Relaxed structures: Fm-3m RbH(100) on Pm-3m BaSnO3(100)

5 cells of RbH(100) on 5 of BaSnO3(100), with [03-1] along [012]; the film is strained by −2.2% and −2.2% in the plane and +0.5% along its normal. The learned potential PET-MAD placed the film on the substrate, for up to three pairs of terminations. DFT then relaxed up to 6 Å on each side of the interface, with the rest of the substrate held and the rest of the film rigid, and the same atoms of each slab alone.

The interface (25 Ba, 35 H, 75 O, 35 Rb and 25 Sn atoms), relaxed in r2SCAN+rVV10:
195
Lattice="4.1233 8.2465 0 -8.2465 4.1233 0 0 0 51.84" pbc="T T F"
O -2.065 2.06 6.585
O -6.188 6.183 6.585
O -2.065 6.183 6.585
O 2.059 6.183 6.585
O -2.065 10.307 6.585
Ba -8.245 4.122 6.71
Ba -4.122 4.122 6.71
Ba 0.001 4.122 6.71
Ba -4.122 8.245 6.71
Ba 0.001 8.245 6.71
Sn -2.063 2.059 8.624
O 0 2.06 8.646
O -6.184 4.122 8.646
O -2.061 4.122 8.646
Sn -6.186 6.183 8.624
O -4.123 6.183 8.646
Sn -2.063 6.183 8.624
O 0 6.183 8.646
Sn 2.061 6.183 8.624
O -6.184 8.245 8.646
O -2.061 8.245 8.646
O 2.062 8.245 8.646
O -4.123 10.307 8.646
Sn -2.063 10.306 8.624
O 0 10.307 8.646
O -2.063 2.062 10.695
Ba -4.126 4.12 10.724
Ba -0.003 4.12 10.724
O -6.186 6.185 10.695
O -2.063 6.185 10.695
O 2.061 6.185 10.695
Ba -4.126 8.244 10.724
Ba -0.002 8.244 10.724
Ba 4.121 8.244 10.724
O -2.063 10.309 10.695
O -4.123 2.062 12.758
Sn -2.062 2.062 12.758
O 0 2.062 12.758
O -6.185 4.123 12.758
O -2.062 4.123 12.758
O 2.062 4.123 12.758
Sn -6.185 6.185 12.758
O -4.123 6.185 12.758
Sn -2.062 6.185 12.758
O 0 6.185 12.758
Sn 2.062 6.185 12.758
O -2.062 8.247 12.758
O 2.062 8.246 12.758
O -4.123 10.308 12.758
Sn -2.062 10.308 12.758
Ba 0 0 14.82
O -2.062 2.062 14.82
Ba -4.123 4.123 14.82
Ba 0 4.123 14.82
O -6.185 6.185 14.82
O -2.062 6.185 14.82
O 2.062 6.185 14.82
Ba -4.123 8.246 14.82
Ba 0 8.246 14.82
O -2.062 10.308 14.82
O -4.123 2.062 16.882
Sn -2.062 2.062 16.882
O 0 2.062 16.882
O -6.185 4.123 16.882
O -2.062 4.123 16.882
O 2.062 4.123 16.882
Sn -6.185 6.185 16.882
O -4.123 6.185 16.882
Sn -2.062 6.185 16.882
O 0 6.185 16.882
Sn 2.062 6.185 16.882
O -2.062 8.247 16.882
O 2.062 8.246 16.882
O -4.123 10.308 16.882
Sn -2.062 10.308 16.882
Ba 0 0 18.943
O -2.062 2.062 18.943
Ba -4.123 4.123 18.943
Ba 0 4.123 18.943
O -6.185 6.185 18.943
O -2.062 6.185 18.943
O 2.062 6.185 18.943
Ba -4.123 8.246 18.943
Ba 0 8.246 18.943
O -2.062 10.308 18.943
O -4.123 2.062 21.003
Sn -2.062 2.062 21.001
O 0 2.061 21.002
O -6.185 4.123 21.001
O -2.061 4.124 21.002
O 2.061 4.123 21.003
Sn -6.185 6.185 21
O -4.124 6.186 21
Sn -2.062 6.185 21.002
O 0 6.185 21.005
Sn 2.062 6.185 21.002
O -2.061 8.247 21.003
O 2.062 8.246 21.003
O -4.123 10.308 21
Sn -2.061 10.309 21
O -2.061 2.063 23.061
Ba -4.121 4.124 23.063
Ba -0.001 4.125 23.065
O -6.184 6.182 23.059
O -2.069 6.184 23.061
O 2.069 6.184 23.061
Ba -4.123 8.247 23.065
Ba 0.001 8.245 23.065
Ba 4.121 8.246 23.063
O -2.063 10.312 23.06
O -4.127 2.065 25.116
Sn -2.062 2.062 25.112
O 0.004 2.06 25.119
O -6.185 4.124 25.123
O -2.064 4.12 25.111
Sn -6.184 6.19 25.106
O -4.125 6.185 25.12
Sn -2.056 6.185 25.113
O 0.001 6.184 25.094
Sn 2.057 6.187 25.113
O -6.182 8.245 25.115
O -2.065 8.247 25.111
O 2.065 8.251 25.109
O -4.122 10.309 25.119
Sn -2.062 10.303 25.108
H -2.066 2.062 27.017
Rb -8.213 4.112 27.033
Rb -4.151 4.143 27.035
H -6.179 6.201 27.027
H -2.034 6.181 26.997
H 2.037 6.196 26.999
H -2.066 10.286 27.023
Rb -0.013 4.093 27.062
Rb -4.13 8.248 27.055
Rb 0.014 8.269 27.066
Rb -5.818 6.832 30.191
Rb -2.479 9.392 30.222
H -0.427 3.185 30.313
H -6.216 3.99 30.305
Rb -0.032 6.056 30.269
H -2.943 6.459 30.348
H 0.374 8.911 30.317
H -5.358 9.745 30.344
Rb -3.276 3.54 30.38
Rb 3.22 8.533 30.391
Rb -0.44 3.159 33.284
H -3.326 3.571 33.284
Rb -6.212 3.983 33.284
H -0.027 6.045 33.284
Rb -2.914 6.457 33.284
H -5.8 6.87 33.284
H 3.271 8.519 33.284
Rb 0.385 8.931 33.284
H -2.501 9.343 33.284
Rb -5.388 9.756 33.284
H -0.44 3.159 36.279
Rb -3.326 3.571 36.279
H -6.212 3.983 36.279
Rb -0.027 6.045 36.279
H -2.914 6.457 36.279
Rb -5.8 6.87 36.279
Rb 3.271 8.519 36.279
H 0.385 8.931 36.279
Rb -2.501 9.343 36.279
H -5.388 9.756 36.279
Rb -0.44 3.159 39.274
H -3.326 3.571 39.274
Rb -6.212 3.983 39.274
H -0.027 6.045 39.274
Rb -2.914 6.457 39.274
H -5.8 6.87 39.274
H 3.271 8.519 39.274
Rb 0.385 8.931 39.274
H -2.501 9.343 39.274
Rb -5.388 9.756 39.274
H -0.44 3.16 42.281
Rb -3.316 3.579 42.268
H -6.213 3.985 42.281
Rb -0.017 6.053 42.268
H -2.914 6.459 42.281
Rb -5.79 6.877 42.268
Rb 3.282 8.527 42.268
H 0.385 8.933 42.281
Rb -2.491 9.351 42.268
H -5.388 9.758 42.281
H -3.333 3.564 45.182
H -0.034 6.038 45.182
H -5.807 6.863 45.182
H 3.264 8.512 45.182
H -2.508 9.337 45.182
Rb -0.441 3.156 45.263
Rb -6.214 3.981 45.263
Rb -2.915 6.455 45.263
Rb 0.383 8.929 45.263
Rb -5.389 9.754 45.263

The strained slab of Fm-3m RbH(100) alone (35 H and 35 Rb atoms), relaxed in r2SCAN+rVV10:
70
Lattice="4.1233 8.2465 0 -8.2465 4.1233 0 0 0 32" pbc="T T F"
Rb -0.435 3.156 7.013
Rb -6.208 3.98 7.013
Rb -2.909 6.454 7.013
Rb 0.389 8.928 7.013
Rb -5.383 9.753 7.013
H -3.325 3.566 7.106
H -0.026 6.04 7.106
H -5.799 6.865 7.106
H 3.272 8.514 7.106
H -2.5 9.339 7.106
H -0.437 3.155 10.005
Rb -3.321 3.569 10.016
H -6.209 3.98 10.005
Rb -0.022 6.043 10.016
H -2.91 6.454 10.005
Rb -5.795 6.867 10.016
Rb 3.277 8.517 10.016
H 0.388 8.928 10.005
Rb -2.496 9.341 10.016
H -5.384 9.753 10.005
Rb -0.434 3.156 13.008
H -3.321 3.569 13.008
Rb -6.207 3.981 13.008
H -0.022 6.043 13.008
Rb -2.908 6.455 13.008
H -5.794 6.867 13.008
H 3.277 8.517 13.008
Rb 0.39 8.929 13.008
H -2.496 9.341 13.008
Rb -5.382 9.753 13.008
H -0.434 3.156 16.003
Rb -3.321 3.569 16.003
H -6.207 3.981 16.003
Rb -0.022 6.043 16.003
H -2.908 6.455 16.003
Rb -5.794 6.867 16.003
Rb 3.277 8.517 16.003
H 0.39 8.929 16.003
Rb -2.496 9.341 16.003
H -5.382 9.753 16.003
Rb -0.434 3.156 18.998
H -3.321 3.569 18.998
Rb -6.207 3.981 18.998
H -0.022 6.043 18.998
Rb -2.908 6.455 18.998
H -5.794 6.867 18.998
H 3.277 8.517 18.998
Rb 0.39 8.929 18.998
H -2.496 9.341 18.998
Rb -5.382 9.753 18.998
H -0.434 3.158 22.005
Rb -3.31 3.577 21.991
H -6.207 3.983 22.005
Rb -0.011 6.05 21.991
H -2.908 6.457 22.005
Rb -5.784 6.875 21.991
Rb 3.287 8.524 21.991
H 0.39 8.931 22.005
Rb -2.485 9.349 21.991
H -5.382 9.755 22.005
H -3.327 3.562 24.906
H -0.029 6.036 24.906
H -5.801 6.861 24.906
H 3.27 8.51 24.906
H -2.503 9.335 24.906
Rb -0.436 3.154 24.987
Rb -6.208 3.979 24.987
Rb -2.91 6.453 24.987
Rb 0.389 8.927 24.987
Rb -5.384 9.751 24.987
